Relaxed structures from a DFT study of a vacancy of Ru in Ru (P63/mmc)

They can include metastable forms and reference structures, such as a clean host or a free molecule. Learned potentials proposed many of the starting structures, and made any amorphous part.

A periodic cell (Ru95), relaxed in PBEsol:
95
Lattice="10.764 0 0 -5.382 9.3219 0 0 0 12.7418" pbc="T T T"
Ru 2.68 1.551 1.055
Ru 5.383 1.557 1.055
Ru 8.085 1.551 1.055
Ru -1.335 3.878 1.056
Ru 1.337 3.878 1.055
Ru 4.039 3.887 1.055
Ru 6.727 3.887 1.055
Ru -2.691 6.216 1.055
Ru 0.001 6.223 1.055
Ru 2.692 6.216 1.055
Ru 5.383 6.215 1.056
Ru -1.339 8.544 1.055
Ru 1.34 8.544 1.055
Ru -4.038 8.559 1.055
Ru 4.039 8.559 1.055
Ru 1.316 0.797 3.161
Ru 4.039 0.779 3.178
Ru 6.726 0.779 3.178
Ru 9.449 0.796 3.162
Ru 0.001 3.075 3.162
Ru 2.688 3.107 3.166
Ru 5.383 3.111 3.183
Ru 8.078 3.107 3.167
Ru -1.346 5.441 3.179
Ru 1.347 5.441 3.178
Ru 4.039 5.439 3.183
Ru 6.727 5.439 3.184
Ru -2.69 7.768 3.178
Ru 0.001 7.77 3.185
Ru 2.691 7.768 3.178
Ru 5.383 7.775 3.166
Ru 2.684 1.548 5.291
Ru 8.081 1.548 5.292
Ru 0.001 1.556 5.304
Ru 5.383 1.556 5.302
Ru -1.335 3.884 5.291
Ru 1.336 3.884 5.291
Ru 4.033 3.884 5.299
Ru 6.732 3.884 5.299
Ru -2.691 6.217 5.303
Ru 0 6.215 5.303
Ru 2.692 6.217 5.302
Ru 5.383 6.221 5.3
Ru -1.346 8.548 5.302
Ru 1.348 8.548 5.302
Ru -4.033 8.557 5.291
Ru 4.034 8.557 5.291
Ru 1.345 0.779 7.426
Ru 4.035 0.782 7.426
Ru 6.73 0.782 7.426
Ru 9.42 0.779 7.426
Ru 0.001 3.108 7.426
Ru 2.689 3.108 7.426
Ru 5.383 3.11 7.426
Ru 8.076 3.108 7.426
Ru -1.347 5.437 7.426
Ru 1.348 5.437 7.426
Ru 4.037 5.44 7.426
Ru 6.728 5.44 7.426
Ru -2.694 7.771 7.426
Ru 0.001 7.77 7.426
Ru 2.695 7.771 7.426
Ru 5.383 7.773 7.426
Ru 0.001 1.556 9.548
Ru 5.383 1.556 9.55
Ru -1.346 8.548 9.55
Ru 1.348 8.548 9.55
Ru 2.684 1.548 9.561
Ru 8.081 1.548 9.562
Ru -1.335 3.883 9.561
Ru 1.336 3.884 9.561
Ru 4.033 3.884 9.552
Ru 6.732 3.884 9.553
Ru -2.691 6.217 9.55
Ru 0 6.215 9.55
Ru 2.692 6.217 9.55
Ru 5.383 6.221 9.553
Ru -4.033 8.557 9.561
Ru 4.035 8.557 9.561
Ru 1.316 0.796 11.69
Ru 4.04 0.779 11.674
Ru 6.726 0.779 11.674
Ru 9.45 0.796 11.691
Ru 0.001 3.074 11.691
Ru 2.688 3.107 11.686
Ru 5.383 3.111 11.669
Ru 8.077 3.107 11.686
Ru -1.346 5.442 11.674
Ru 1.348 5.441 11.674
Ru 4.039 5.439 11.669
Ru 6.727 5.439 11.669
Ru -2.69 7.768 11.674
Ru 0.001 7.77 11.667
Ru 2.691 7.768 11.674
Ru 5.383 7.775 11.686
